Relaxed crystal structures

Sr2Sb2O7 (Imma), relaxed in r2SCAN:
{"group": "Imma", "cell": {"a": 7.483, "b": 10.4, "c": 7.714}, "sites": [["Sr", "4a", 0, 0, 0], ["Sr", "4d", 0.25, 0.25, 0.75], ["Sb", "4c", 0.25, 0.25, 0.25], ["Sb", "4b", 0, 0, 0.5], ["O", "4e", 0, 0.25, 0.1533], ["O", "8h", 0, 0.4088, 0.7181], ["O", "16j", 0.203, 0.3812, 0.4305]]}

Sr2Ta2O7 (Imma), relaxed in r2SCAN:
{"group": "Imma", "cell": {"a": 7.476, "b": 10.523, "c": 7.716}, "sites": [["Sr", "4a", 0, 0, 0], ["Sr", "4d", 0.25, 0.25, 0.75], ["Ta", "4c", 0.25, 0.25, 0.25], ["Ta", "4b", 0, 0, 0.5], ["O", "4e", 0, 0.25, 0.1616], ["O", "8h", 0, 0.407, 0.7202], ["O", "16j", 0.1963, 0.3819, 0.425]]}

Sr2Nb2O7 (Imma), relaxed in r2SCAN:
{"group": "Imma", "cell": {"a": 7.486, "b": 10.536, "c": 7.701}, "sites": [["Sr", "4a", 0, 0, 0], ["Sr", "4d", 0.25, 0.25, 0.75], ["Nb", "4c", 0.25, 0.25, 0.25], ["Nb", "4b", 0, 0, 0.5], ["O", "4e", 0, 0.25, 0.1616], ["O", "8h", 0, 0.4069, 0.7199], ["O", "16j", 0.197, 0.3818, 0.4256]]}

Sr2As2O7 (C2/m), relaxed in r2SCAN:
{"group": "C2/m", "cell": {"a": 7.385, "b": 9.838, "c": 5.001, "beta": 100.57}, "sites": [["Sr", "4g", 0, 0.3047, 0], ["As", "4i", 0.2199, 0, 0.4143], ["O", "2c", 0, 0, 0.5], ["O", "4i", 0.3669, 0, 0.7097], ["O", "8j", 0.2316, 0.1418, 0.2342]]}
